Relaxed structures: I-42d CuGaS2(103) on Fm-3m NaH(100)

2 cells of CuGaS2(103) on 9 of NaH(100), with [3-1-1] along [011]; the film is strained by +3.3% and −2.3% in the plane and −0.3% along its normal. The learned potential PET-MAD placed the film on the substrate, for up to three pairs of terminations. DFT then relaxed up to 6 Å on each side of the interface, with the rest of the substrate held and the rest of the film rigid, and the same atoms of each slab alone.

The interface (32 Cu, 32 Ga, 72 H, 72 Na and 64 S atoms), relaxed in r2SCAN+rVV10:
272
Lattice="-10.0954 0 0 -3.3651 -10.0954 0 0 0 56" pbc="T T F"
H -10.097 -10.091 7.192
H -6.732 -10.091 7.192
H -3.367 -10.091 7.192
Na -11.775 -8.413 7.213
Na -8.41 -8.413 7.213
Na -5.045 -8.413 7.213
H -10.097 -6.726 7.192
H -6.732 -6.726 7.192
H -3.367 -6.726 7.192
Na -11.775 -5.048 7.213
Na -8.41 -5.048 7.213
Na -5.045 -5.048 7.213
H -10.097 -3.361 7.192
H -6.732 -3.361 7.192
H -3.367 -3.361 7.192
Na -8.41 -1.682 7.213
Na -5.045 -1.682 7.213
Na -1.68 -1.682 7.213
Na -13.45 -10.089 9.582
Na -10.085 -10.089 9.582
Na -6.72 -10.089 9.582
H -11.775 -8.406 9.588
H -8.41 -8.406 9.588
H -5.045 -8.406 9.588
Na -10.085 -6.723 9.582
Na -6.72 -6.723 9.582
Na -3.355 -6.723 9.582
H -8.41 -5.041 9.588
H -5.045 -5.041 9.588
H -1.68 -5.041 9.588
Na -10.085 -3.358 9.582
Na -6.72 -3.358 9.582
Na -3.355 -3.358 9.582
H -8.41 -1.676 9.588
H -5.045 -1.676 9.588
H -1.68 -1.676 9.588
Na -11.778 -8.413 11.956
Na -8.413 -8.413 11.956
Na -5.048 -8.413 11.956
H -10.095 -6.73 11.956
H -6.73 -6.73 11.956
H -3.365 -6.73 11.956
Na -8.413 -5.048 11.956
Na -5.048 -5.048 11.956
Na -1.683 -5.048 11.956
H -10.095 -3.365 11.956
H -6.73 -3.365 11.956
H -3.365 -3.365 11.956
Na -8.413 -1.683 11.956
Na -5.048 -1.683 11.956
Na -1.683 -1.683 11.956
H -6.73 0 11.956
H -3.365 0 11.956
H 0 0 11.956
H -11.778 -8.413 14.336
H -8.413 -8.413 14.336
H -5.048 -8.413 14.336
Na -10.095 -6.73 14.336
Na -6.73 -6.73 14.336
Na -3.365 -6.73 14.336
H -8.413 -5.048 14.336
H -5.048 -5.048 14.336
H -1.683 -5.048 14.336
Na -10.095 -3.365 14.336
Na -6.73 -3.365 14.336
Na -3.365 -3.365 14.336
H -8.413 -1.683 14.336
H -5.048 -1.683 14.336
H -1.683 -1.683 14.336
Na -6.73 0 14.336
Na -3.365 0 14.336
Na 0 0 14.336
Na -11.778 -8.413 16.715
Na -8.413 -8.413 16.715
Na -5.048 -8.413 16.715
H -10.095 -6.73 16.715
H -6.73 -6.73 16.715
H -3.365 -6.73 16.715
Na -8.413 -5.048 16.715
Na -5.048 -5.048 16.715
Na -1.683 -5.048 16.715
H -10.095 -3.365 16.715
H -6.73 -3.365 16.715
H -3.365 -3.365 16.715
Na -8.413 -1.683 16.715
Na -5.048 -1.683 16.715
Na -1.683 -1.683 16.715
H -6.73 0 16.715
H -3.365 0 16.715
H 0 0 16.715
H -11.778 -8.413 19.095
H -8.413 -8.413 19.095
H -5.048 -8.413 19.095
Na -10.095 -6.73 19.095
Na -6.73 -6.73 19.095
Na -3.365 -6.73 19.095
H -8.413 -5.048 19.095
H -5.048 -5.048 19.095
H -1.683 -5.048 19.095
Na -10.095 -3.365 19.095
Na -6.73 -3.365 19.095
Na -3.365 -3.365 19.095
H -8.413 -1.683 19.095
H -5.048 -1.683 19.095
H -1.683 -1.683 19.095
Na -6.73 0 19.095
Na -3.365 0 19.095
Na 0 0 19.095
Na -11.838 -8.389 21.424
Na -8.384 -8.392 21.443
Na -5.007 -8.428 21.445
H -3.374 -6.708 21.41
Na -8.436 -5.016 21.365
H -10.062 -3.419 21.391
H -10.081 -0.023 21.421
H -6.8 -10.074 21.536
H -10.01 -6.748 21.501
H -6.791 -6.671 21.535
Na -4.999 -5.028 21.527
Na -1.682 -5.014 21.468
H -3.39 -3.338 21.474
Na -8.472 -1.75 21.513
Na -5.027 -1.717 21.491
Na -1.651 -1.723 21.525
H -6.671 -0.007 21.495
H -6.734 -3.402 21.573
H -11.826 -8.386 23.648
H -5.043 -8.389 23.629
H -11.674 -5.064 23.642
Na -10.301 -10.053 23.715
H -8.473 -1.837 23.781
H -1.676 -1.678 23.768
Na -3.374 -10.07 23.927
Na -10.321 -6.767 23.859
Na -6.42 -6.727 23.855
H -5.007 -5.049 23.89
Na -6.558 -10.076 23.973
Na -3.325 -6.8 24.034
Na -3.246 -3.454 24.041
H -4.941 -1.817 24.139
H -8.351 -8.147 24.219
Na -6.747 -3.361 24.16
Na -10.261 -3.238 24.383
Cu -8.21 -7.579 25.704
Cu -5.134 -1.584 25.715
S -8.514 -5.287 25.818
H -3.481 -1.089 26.067
S -6.901 -0.276 26.264
S -3.965 -9.411 26.586
S -2.057 -4.366 26.557
Cu -10.462 -5.817 26.872
Cu -8.998 -0.664 26.967
Ga -2.605 -0.199 27.156
S -5.61 -3.372 27.278
S -7.322 -8.458 27.576
Ga -3.909 -4.774 27.645
Ga -7.77 -4.288 27.746
Ga -9.426 -9.3 27.983
S -9.175 -2.532 28.219
S -10.858 -7.521 28.282
Cu -2.939 -8.477 28.419
Cu -1.23 -3.391 28.478
S -4.228 -6.574 28.948
S -2.591 -1.574 28.989
Cu -4.75 -2.416 29.201
Cu -6.378 -7.287 29.323
S -7.823 -5.564 29.665
S -6.124 -0.633 29.774
Ga -8.298 -1.371 30.025
Ga -9.973 -6.374 30.054
S -13.059 -9.688 30.399
S -11.38 -4.625 30.43
Ga -3.403 -5.459 30.799
Ga -1.738 -0.405 30.758
S -6.482 -8.709 31.125
S -4.807 -3.691 31.125
Cu -8.612 -9.524 31.492
Cu -6.929 -4.476 31.492
S -10.035 -7.775 31.872
S -8.352 -2.728 31.872
Cu -12.175 -8.542 32.214
Cu -10.492 -3.494 32.214
S -3.502 -6.801 32.607
S -1.819 -1.753 32.607
Ga -5.655 -7.577 32.947
Ga -3.973 -2.529 32.947
S -7.058 -5.825 33.332
S -5.376 -0.777 33.332
Ga -9.204 -6.622 33.671
Ga -7.522 -1.574 33.671
S -12.275 -9.901 34.05
S -10.592 -4.854 34.05
Cu -2.621 -5.651 34.396
Cu -0.939 -0.603 34.396
S -5.727 -8.95 34.777
S -4.044 -3.903 34.777
Cu -7.867 -9.717 35.118
Cu -6.184 -4.669 35.118
S -9.289 -7.976 35.512
S -7.606 -2.928 35.512
Ga -11.443 -8.752 35.852
Ga -9.76 -3.704 35.852
S -2.75 -7 36.237
S -1.068 -1.952 36.237
Ga -4.896 -7.796 36.575
Ga -3.214 -2.749 36.575
S -6.284 -6.028 36.955
S -4.602 -0.981 36.955
Cu -8.409 -6.826 37.301
Cu -6.726 -1.778 37.301
S -9.832 -5.077 37.681
S -8.149 -0.03 37.681
Cu -11.972 -5.844 38.023
Cu -10.289 -0.796 38.023
S -4.981 -9.151 38.417
S -3.298 -4.103 38.417
Ga -7.135 -9.927 38.757
Ga -5.452 -4.879 38.757
S -8.538 -8.175 39.142
S -6.855 -3.127 39.142
Ga -10.684 -8.971 39.48
Ga -9.001 -3.924 39.48
S -12.072 -7.204 39.86
S -10.389 -2.156 39.86
Cu -4.101 -8.001 40.206
Cu -2.418 -2.953 40.206
S -5.523 -6.252 40.586
S -3.841 -1.205 40.586
Cu -7.663 -7.019 40.928
Cu -5.981 -1.971 40.928
S -9.086 -5.278 41.321
S -7.403 -0.23 41.321
Ga -11.239 -6.054 41.662
Ga -9.557 -1.006 41.662
S -4.229 -9.35 42.047
S -2.547 -4.302 42.047
Ga -4.693 -5.099 42.385
Ga -3.011 -0.051 42.385
S -7.763 -8.378 42.764
S -6.081 -3.331 42.764
Cu -9.888 -9.176 43.111
Cu -8.205 -4.128 43.111
S -11.28 -7.411 43.501
S -9.597 -2.364 43.501
Cu -3.321 -8.178 43.853
Cu -1.638 -3.13 43.853
S -4.782 -6.453 44.237
S -3.099 -1.406 44.237
Ga -6.933 -7.262 44.567
Ga -5.25 -2.215 44.567
S -8.286 -5.464 44.955
S -6.604 -0.416 44.955
Ga -10.389 -6.293 45.337
Ga -8.706 -1.246 45.337
S -3.502 -9.627 45.628
S -1.819 -4.579 45.628
Cu -3.933 -5.413 46.127
Cu -2.251 -0.365 46.127
S -6.996 -8.585 46.422
S -5.314 -3.538 46.422
Cu -9.161 -9.56 46.897
Ga -2.675 -7.987 46.906
Cu -7.479 -4.512 46.897
Ga -0.992 -2.94 46.906
S -10.593 -7.638 47.142
S -8.91 -2.591 47.142
Ga -6.276 -6.944 47.843
Ga -4.594 -1.896 47.843
S -4.013 -6.669 48.063
S -2.331 -1.621 48.063
S -7.471 -5.554 48.878
S -5.789 -0.506 48.878

The strained slab of I-42d CuGaS2(103) alone (32 Cu, 32 Ga and 64 S atoms), relaxed in r2SCAN+rVV10:
128
Lattice="-10.0954 0 0 -3.3651 -10.0954 0 0 0 38.4" pbc="T T F"
S -8.552 -5.073 7.656
S -6.869 -0.026 7.656
S -3.677 -9.367 8.33
Cu -7.753 -6.923 8.268
S -1.994 -4.319 8.33
Cu -6.071 -1.875 8.268
Cu -10.426 -5.786 8.692
Cu -8.743 -0.739 8.692
Ga -5.468 -9.979 9.348
Ga -3.785 -4.931 9.347
S -7.281 -8.632 9.418
S -5.599 -3.584 9.418
Ga -9.514 -9.39 9.638
Ga -7.831 -4.342 9.638
S -10.811 -7.529 10.078
S -9.128 -2.481 10.078
Cu -2.874 -8.485 10.288
Cu -1.191 -3.437 10.288
S -4.206 -6.607 10.802
S -2.523 -1.56 10.802
Cu -6.388 -7.355 11.141
Cu -4.706 -2.307 11.141
S -7.824 -5.623 11.563
S -6.141 -0.576 11.563
Ga -9.965 -6.425 11.892
Ga -8.282 -1.377 11.892
S -13.041 -9.693 12.265
S -11.358 -4.645 12.265
Ga -3.389 -5.468 12.643
Ga -1.706 -0.42 12.643
S -6.469 -8.737 12.987
S -4.787 -3.689 12.987
Cu -8.601 -9.543 13.347
Cu -6.918 -4.495 13.347
S -10.024 -7.794 13.728
S -8.341 -2.747 13.728
Cu -12.164 -8.561 14.069
Cu -10.481 -3.513 14.069
S -3.491 -6.82 14.463
S -1.808 -1.772 14.463
Ga -5.644 -7.596 14.803
Ga -3.962 -2.548 14.803
S -7.047 -5.844 15.188
S -5.365 -0.796 15.188
Ga -9.194 -6.641 15.526
Ga -7.511 -1.593 15.526
S -12.264 -9.92 15.906
S -10.581 -4.873 15.906
Cu -2.61 -5.67 16.252
Cu -0.928 -0.622 16.252
S -5.716 -8.969 16.632
S -4.033 -3.922 16.632
Cu -7.856 -9.736 16.974
Cu -6.173 -4.688 16.974
S -9.278 -7.995 17.368
S -7.596 -2.947 17.368
Ga -11.432 -8.771 17.708
Ga -9.749 -3.723 17.708
S -2.739 -7.019 18.093
S -1.057 -1.971 18.093
Ga -4.885 -7.816 18.431
Ga -3.203 -2.768 18.431
S -6.273 -6.048 18.811
S -4.591 -1 18.811
Cu -8.398 -6.845 19.157
Cu -6.715 -1.797 19.157
S -9.82 -5.097 19.537
S -8.138 -0.049 19.537
Cu -11.96 -5.863 19.879
Cu -10.278 -0.815 19.879
S -4.97 -9.17 20.272
S -3.287 -4.122 20.272
Ga -7.124 -9.946 20.612
Ga -5.441 -4.898 20.612
S -8.527 -8.194 20.997
S -6.844 -3.146 20.997
Ga -10.673 -8.991 21.336
Ga -8.99 -3.943 21.336
S -12.06 -7.223 21.715
S -10.378 -2.175 21.715
Cu -4.09 -8.02 22.062
Cu -2.407 -2.972 22.062
S -5.512 -6.271 22.442
S -3.83 -1.224 22.442
Cu -7.652 -7.038 22.784
Cu -5.97 -1.99 22.784
S -9.075 -5.297 23.177
S -7.392 -0.249 23.177
Ga -11.229 -6.073 23.517
Ga -9.546 -1.025 23.517
S -4.218 -9.369 23.902
S -2.536 -4.321 23.902
Ga -4.682 -5.118 24.241
Ga -3 -0.07 24.241
S -7.752 -8.398 24.62
S -6.07 -3.35 24.62
Cu -9.877 -9.195 24.967
Cu -8.194 -4.147 24.967
S -11.269 -7.431 25.356
S -9.586 -2.383 25.356
Cu -3.309 -8.197 25.708
Cu -1.627 -3.15 25.708
S -4.771 -6.472 26.093
S -3.088 -1.425 26.093
Ga -6.922 -7.281 26.422
Ga -5.239 -2.234 26.422
S -8.275 -5.483 26.81
S -6.593 -0.436 26.81
Ga -10.378 -6.312 27.192
Ga -8.695 -1.265 27.192
S -3.491 -9.646 27.484
S -1.808 -4.598 27.484
Cu -3.922 -5.432 27.983
Cu -2.24 -0.384 27.983
S -6.985 -8.605 28.277
S -5.303 -3.557 28.277
Cu -9.15 -9.579 28.753
Ga -12.759 -8.007 28.762
Cu -7.468 -4.531 28.753
Ga -11.076 -2.959 28.762
S -10.582 -7.657 28.998
S -8.899 -2.61 28.998
Ga -6.265 -6.963 29.699
Ga -4.583 -1.915 29.699
S -4.002 -6.688 29.919
S -2.32 -1.64 29.919
S -7.46 -5.573 30.734
S -5.778 -0.525 30.734

The interface (32 Cu, 32 Ga, 72 H, 72 Na and 64 S atoms), relaxed in r2SCAN+rVV10:
272
Lattice="-10.0954 0 0 -3.3651 -10.0954 0 0 0 56" pbc="T T F"
H -10.097 -10.091 7.067
H -6.732 -10.091 7.067
H -3.367 -10.091 7.067
Na -11.775 -8.413 7.088
Na -8.41 -8.413 7.088
Na -5.045 -8.413 7.088
H -10.097 -6.726 7.067
H -6.732 -6.726 7.067
H -3.367 -6.726 7.067
Na -11.775 -5.048 7.088
Na -8.41 -5.048 7.088
Na -5.045 -5.048 7.088
H -10.097 -3.361 7.067
H -6.732 -3.361 7.067
H -3.367 -3.361 7.067
Na -8.41 -1.682 7.088
Na -5.045 -1.682 7.088
Na -1.68 -1.682 7.088
Na -13.45 -10.089 9.457
Na -10.085 -10.089 9.457
Na -6.72 -10.089 9.457
H -11.775 -8.406 9.462
H -8.41 -8.406 9.462
H -5.045 -8.406 9.462
Na -10.085 -6.723 9.457
Na -6.72 -6.723 9.457
Na -3.355 -6.723 9.457
H -8.41 -5.041 9.462
H -5.045 -5.041 9.462
H -1.68 -5.041 9.462
Na -10.085 -3.358 9.457
Na -6.72 -3.358 9.457
Na -3.355 -3.358 9.457
H -8.41 -1.676 9.462
H -5.045 -1.676 9.462
H -1.68 -1.676 9.462
Na -11.778 -8.413 11.831
Na -8.413 -8.413 11.831
Na -5.048 -8.413 11.831
H -10.095 -6.73 11.831
H -6.73 -6.73 11.831
H -3.365 -6.73 11.831
Na -8.413 -5.048 11.831
Na -5.048 -5.048 11.831
Na -1.683 -5.048 11.831
H -10.095 -3.365 11.831
H -6.73 -3.365 11.831
H -3.365 -3.365 11.831
Na -8.413 -1.683 11.831
Na -5.048 -1.683 11.831
Na -1.683 -1.683 11.831
H -6.73 0 11.831
H -3.365 0 11.831
H 0 0 11.831
H -11.778 -8.413 14.21
H -8.413 -8.413 14.21
H -5.048 -8.413 14.21
Na -10.095 -6.73 14.21
Na -6.73 -6.73 14.21
Na -3.365 -6.73 14.21
H -8.413 -5.048 14.21
H -5.048 -5.048 14.21
H -1.683 -5.048 14.21
Na -10.095 -3.365 14.21
Na -6.73 -3.365 14.21
Na -3.365 -3.365 14.21
H -8.413 -1.683 14.21
H -5.048 -1.683 14.21
H -1.683 -1.683 14.21
Na -6.73 0 14.21
Na -3.365 0 14.21
Na 0 0 14.21
Na -11.778 -8.413 16.59
Na -8.413 -8.413 16.59
Na -5.048 -8.413 16.59
H -10.095 -6.73 16.59
H -6.73 -6.73 16.59
H -3.365 -6.73 16.59
Na -8.413 -5.048 16.59
Na -5.048 -5.048 16.59
Na -1.683 -5.048 16.59
H -10.095 -3.365 16.59
H -6.73 -3.365 16.59
H -3.365 -3.365 16.59
Na -8.413 -1.683 16.59
Na -5.048 -1.683 16.59
Na -1.683 -1.683 16.59
H -6.73 0 16.59
H -3.365 0 16.59
H 0 0 16.59
H -11.778 -8.413 18.969
H -8.413 -8.413 18.969
H -5.048 -8.413 18.969
Na -10.095 -6.73 18.969
Na -6.73 -6.73 18.969
Na -3.365 -6.73 18.969
H -8.413 -5.048 18.969
H -5.048 -5.048 18.969
H -1.683 -5.048 18.969
Na -10.095 -3.365 18.969
Na -6.73 -3.365 18.969
Na -3.365 -3.365 18.969
H -8.413 -1.683 18.969
H -5.048 -1.683 18.969
H -1.683 -1.683 18.969
Na -6.73 0 18.969
Na -3.365 0 18.969
Na 0 0 18.969
Na -5.043 -1.706 21.228
Na -5.025 -8.401 21.318
H -10.104 -6.771 21.34
H -6.763 -6.727 21.314
H -3.368 -6.721 21.334
Na -8.448 -5.052 21.333
Na -5.067 -5.032 21.345
Na -1.697 -5.047 21.339
H -3.429 -3.363 21.342
Na -1.699 -1.716 21.33
Na -11.806 -8.425 21.372
Na -8.421 -8.435 21.352
H -10.072 -3.369 21.355
H -6.75 -3.304 21.417
Na -8.426 -1.669 21.407
H -10.088 -0.017 21.389
H -3.404 -0.027 21.375
H -6.7 -0.057 21.464
H -1.796 -1.825 23.511
H -5.035 -8.295 23.605
Na -6.759 -6.73 23.634
H -11.727 -5.104 23.648
H -5.216 -4.933 23.605
H -8.381 -8.497 23.704
H -11.812 -8.412 23.745
Na -3.367 -6.782 23.742
Na -10.14 -6.73 23.706
H -8.526 -5.111 23.713
Na -6.502 -9.952 23.759
Na -10.187 -3.371 23.777
Na -10.206 -9.905 23.906
Na -3.278 -3.625 23.943
Na -6.936 -3.54 23.868
H -8.299 -1.667 23.989
Na -0.106 -0.015 23.95
H -4.613 -2.179 25.376
S -3.49 -5.572 26.262
S -1.986 -0.522 26.278
Ga -3.966 -1.386 26.594
S -7.195 -4.645 26.835
S -8.887 -9.713 26.916
Ga -5.388 -5.99 27.125
S -12.428 -8.759 27.71
S -10.679 -3.65 27.668
Ga -9.092 -5.175 27.904
Ga -7.422 -0.147 27.878
Cu -4.485 -9.559 28.04
Cu -2.679 -4.484 28.072
S -5.855 -7.747 28.474
S -4.177 -2.753 28.473
Cu -7.982 -8.61 28.724
Cu -6.293 -3.613 28.705
S -9.447 -6.912 29.225
S -7.747 -1.886 29.232
Ga -11.708 -7.571 29.506
Ga -10.001 -2.483 29.515
S -2.919 -5.8 29.976
S -1.256 -0.743 29.961
Ga -3.388 -1.6 30.249
Ga -5.053 -6.637 30.302
S -8.123 -9.904 30.638
S -6.456 -4.869 30.653
Cu -8.607 -5.666 30.959
Cu -6.902 -0.624 30.962
S -11.668 -8.949 31.363
S -9.994 -3.887 31.357
Cu -3.703 -9.716 31.732
Cu -2.018 -4.658 31.743
S -5.145 -7.984 32.116
S -3.462 -2.936 32.116
Ga -7.298 -8.76 32.456
Ga -5.616 -3.712 32.456
S -8.701 -7.008 32.841
S -7.019 -1.96 32.841
Ga -10.848 -7.805 33.179
Ga -9.165 -2.757 33.179
S -2.14 -6.037 33.559
S -0.457 -0.989 33.559
Cu -4.264 -6.834 33.905
Cu -2.582 -1.786 33.905
S -5.687 -5.086 34.285
S -4.004 -0.038 34.285
Cu -7.827 -5.852 34.627
Cu -6.144 -0.804 34.627
S -10.932 -9.159 35.021
S -9.249 -4.111 35.021
Ga -13.086 -9.935 35.361
Ga -11.403 -4.887 35.361
S -4.393 -8.183 35.746
S -2.711 -3.135 35.746
Ga -6.539 -8.98 36.084
Ga -4.857 -3.932 36.084
S -7.927 -7.212 36.464
S -6.244 -2.164 36.464
Cu -10.052 -8.009 36.81
Cu -8.369 -2.961 36.81
S -11.474 -6.261 37.19
S -9.792 -1.213 37.19
Cu -3.519 -7.027 37.532
Cu -1.837 -1.979 37.532
S -4.941 -5.286 37.925
S -3.259 -0.238 37.925
Ga -7.095 -6.062 38.266
Ga -5.412 -1.014 38.266
S -10.181 -9.358 38.65
S -8.498 -4.31 38.65
Ga -10.644 -5.107 38.989
Ga -8.962 -0.059 38.989
S -3.619 -8.387 39.368
S -1.937 -3.339 39.368
Cu -5.744 -9.184 39.715
Cu -4.061 -4.136 39.715
S -7.166 -7.435 40.095
S -5.484 -2.388 40.095
Cu -9.306 -8.202 40.437
Cu -7.624 -3.154 40.437
S -10.729 -6.461 40.83
S -9.046 -1.413 40.83
Ga -2.787 -7.237 41.17
Ga -1.105 -2.189 41.17
S -4.19 -5.485 41.555
S -2.507 -0.437 41.555
Ga -6.336 -6.282 41.894
Ga -4.654 -1.234 41.894
S -9.406 -9.562 42.273
S -7.724 -4.514 42.273
Cu -9.848 -5.311 42.62
Cu -8.166 -0.263 42.62
S -12.954 -8.611 43
S -11.271 -3.563 43
Cu -4.998 -9.377 43.342
Cu -3.316 -4.329 43.342
S -6.421 -7.636 43.735
S -4.738 -2.588 43.735
Ga -8.587 -8.416 44.057
Ga -6.904 -3.368 44.057
S -9.966 -6.655 44.478
S -8.283 -1.608 44.478
Ga -12.114 -7.489 44.824
Ga -10.431 -2.441 44.824
S -3.363 -5.679 45.167
S -1.68 -0.631 45.167
Cu -5.501 -6.404 45.483
Cu -3.818 -1.357 45.483
S -8.674 -9.766 45.922
S -6.991 -4.718 45.922
Cu -9.149 -5.736 46.446
Cu -7.466 -0.688 46.446
S -12.171 -8.856 46.656
S -10.488 -3.808 46.656
Ga -4.244 -9.665 47.074
Ga -2.562 -4.617 47.074
Ga -7.968 -8.136 47.324
S -5.706 -7.85 47.267
Ga -6.285 -3.088 47.324
S -4.024 -2.803 47.267
Cu -11.366 -7.261 48.027
Cu -9.684 -2.213 48.027
Cu -4.337 -6.673 48.404
Cu -2.654 -1.625 48.404
S -9.216 -6.809 48.457
S -7.533 -1.762 48.457
S -2.561 -5.691 49.021
S -0.878 -0.644 49.021

The strained slab of I-42d CuGaS2(103) alone (32 Cu, 32 Ga and 64 S atoms), relaxed in r2SCAN+rVV10:
128
Lattice="-10.0954 0 0 -3.3651 -10.0954 0 0 0 36" pbc="T T F"
S -3.669 -5.516 6.527
S -1.986 -0.468 6.527
S -8.953 -9.692 7.326
S -7.27 -4.645 7.326
Ga -5.467 -6.027 7.503
Ga -3.784 -0.979 7.503
S -12.47 -8.766 8.179
S -10.788 -3.719 8.179
Cu -4.556 -9.664 8.429
Ga -9.15 -5.193 8.371
Cu -2.873 -4.616 8.429
Ga -7.468 -0.146 8.371
S -5.883 -7.766 8.921
S -4.2 -2.719 8.921
Cu -8.022 -8.638 9.175
Cu -6.34 -3.59 9.175
S -9.484 -6.935 9.707
S -7.801 -1.887 9.707
Ga -11.747 -7.573 9.975
Ga -10.064 -2.525 9.975
S -2.975 -5.799 10.413
S -1.292 -0.752 10.413
Ga -5.097 -6.662 10.756
Ga -3.414 -1.614 10.756
S -8.161 -9.92 11.109
S -6.478 -4.873 11.109
Cu -8.631 -5.675 11.436
Cu -6.948 -0.627 11.436
S -11.712 -8.952 11.833
S -10.029 -3.904 11.833
Cu -3.743 -9.734 12.201
Cu -2.06 -4.686 12.201
S -5.18 -7.998 12.587
S -3.498 -2.951 12.587
Ga -7.334 -8.774 12.927
Ga -5.651 -3.727 12.927
S -8.737 -7.022 13.312
S -7.054 -1.975 13.312
Ga -10.883 -7.819 13.651
Ga -9.2 -2.771 13.651
S -2.175 -6.051 14.03
S -0.493 -1.003 14.03
Cu -4.3 -6.848 14.377
Cu -2.617 -1.801 14.377
S -5.723 -5.1 14.757
S -4.04 -0.052 14.757
Cu -7.863 -5.867 15.099
Cu -6.18 -0.819 15.099
S -10.967 -9.173 15.492
S -9.285 -4.126 15.492
Ga -13.121 -9.949 15.832
Ga -11.439 -4.902 15.832
S -4.429 -8.197 16.217
S -2.746 -3.15 16.217
Ga -6.575 -8.994 16.556
Ga -4.892 -3.946 16.556
S -7.963 -7.226 16.935
S -6.28 -2.178 16.935
Cu -10.087 -8.023 17.282
Cu -8.405 -2.976 17.282
S -11.51 -6.275 17.662
S -9.827 -1.227 17.662
Cu -3.555 -7.041 18.004
Cu -1.872 -1.994 18.004
S -4.977 -5.3 18.397
S -3.294 -0.253 18.397
Ga -7.131 -6.076 18.737
Ga -5.448 -1.029 18.737
S -10.216 -9.372 19.122
S -8.534 -4.324 19.122
Ga -10.68 -5.121 19.461
Ga -8.997 -0.074 19.461
S -3.655 -8.401 19.84
S -1.972 -3.353 19.84
Cu -5.779 -9.198 20.187
Cu -4.096 -4.151 20.187
S -7.202 -7.45 20.567
S -5.519 -2.402 20.567
Cu -9.342 -8.216 20.909
Cu -7.659 -3.169 20.909
S -10.764 -6.476 21.302
S -9.082 -1.428 21.302
Ga -2.823 -7.251 21.642
Ga -1.14 -2.204 21.642
S -4.226 -5.499 22.027
S -2.543 -0.452 22.027
Ga -6.372 -6.296 22.366
Ga -4.689 -1.248 22.366
S -9.442 -9.576 22.745
S -7.759 -4.528 22.745
Cu -9.884 -5.325 23.091
Cu -8.201 -0.278 23.091
S -2.894 -8.625 23.472
S -1.211 -3.577 23.472
Cu -5.034 -9.391 23.813
Cu -3.351 -4.343 23.813
S -6.456 -7.65 24.207
S -4.774 -2.603 24.207
Ga -8.622 -8.43 24.529
Ga -6.94 -3.383 24.529
S -10.001 -6.67 24.95
S -8.319 -1.622 24.95
Ga -12.149 -7.503 25.296
Ga -10.467 -2.456 25.296
S -3.398 -5.693 25.639
S -1.716 -0.645 25.639
Cu -5.537 -6.419 25.955
Cu -3.854 -1.371 25.955
S -8.709 -9.78 26.393
S -7.027 -4.732 26.393
Cu -9.184 -5.75 26.918
Cu -7.502 -0.703 26.918
S -12.206 -8.87 27.128
S -10.524 -3.822 27.128
Ga -4.279 -9.679 27.546
Ga -2.597 -4.631 27.546
S -5.742 -7.865 27.738
S -4.059 -2.817 27.738
Ga -8.003 -8.151 27.796
Ga -6.321 -3.103 27.796
Cu -11.402 -7.275 28.499
Cu -9.719 -2.227 28.499
S -9.251 -6.824 28.929
Cu -4.372 -6.687 28.875
S -7.569 -1.776 28.929
Cu -2.69 -1.64 28.875
S -2.596 -5.706 29.492
S -0.914 -0.658 29.492
